Relaxed surfaces of TiTlS2 (P63/mmc)

Miller indices refer to the conventional cell with roughly a = 3.5 Å, c = 16.4 Å. A slab's termination, or an adsorbate's site, needn't be the most stable one. Unless it was free, the lattice is the bulk crystal's, which may come from another functional.

A (0001) slab (4 S, 2 Ti and 2 Tl atoms), relaxed in r2SCAN with the first 3 atoms held:
8
Lattice="3.439 0 0 -1.7195 2.9783 0 0 0 28.6778" pbc="T T F"
Tl 1.72 0.993 12.96
S 0 1.986 15.718
Ti 0 0 17.144
S 1.699 1.005 7.435
Ti 3.417 0.012 8.804
S -0.02 1.997 10.261
S 1.72 0.993 18.567
Tl 1.719 0.993 21.411

A (0001) slab (8 S, 4 Ti and 4 Tl atoms), relaxed in r2SCAN:
16
Lattice="3.439 0 0 0 5.9566 0 0 0 31.4364" pbc="T T F"
Tl 1.72 1.047 7.957
S 0 2.257 10.166
S 1.72 5.233 10.18
Ti 0 0.287 11.62
Ti 1.72 3.246 11.625
S 1.72 1.273 13.044
S 0 4.246 13.029
Tl 0 0.285 15.725
Tl 1.72 3.263 15.712
S 1.72 1.268 18.407
S 0 4.251 18.393
Ti 0 0.268 19.812
Ti 1.72 3.266 19.816
S 0 2.255 21.256
S 1.72 5.235 21.27
Tl 0 4.025 23.479

A (10-10) slab (16 S, 8 Ti and 8 Tl atoms), relaxed in r2SCAN:
32
Lattice="3.439 0 0 0 16.7364 0 0 0 27.6059" pbc="T T F"
Tl 1.72 4.184 7.239
S 0 1.713 8.343
S 0 6.655 8.343
Ti 1.72 0.56 9.618
Ti 1.72 7.808 9.618
S 0 9.416 10.132
S 0 15.689 10.132
Tl 0 4.184 10.326
Tl 1.72 12.552 11.033
S 1.72 1.677 11.591
S 1.72 6.691 11.591
Ti 0 0.074 12.432
Ti 0 8.294 12.432
S 1.72 9.816 13.161
S 1.72 15.288 13.161
Tl 1.72 4.184 13.52
Tl 0 12.552 14.086
S 0 1.448 14.445
S 0 6.92 14.445
Ti 1.72 8.442 15.174
Ti 1.72 16.662 15.174
S 0 10.045 16.015
S 0 15.06 16.015
Tl 0 4.184 16.572
Tl 1.72 12.552 17.28
S 1.72 1.048 17.474
S 1.72 7.321 17.474
Ti 0 8.928 17.988
Ti 0 16.176 17.988
S 1.72 10.082 19.262
S 1.72 15.023 19.262
Tl 0 12.552 20.367
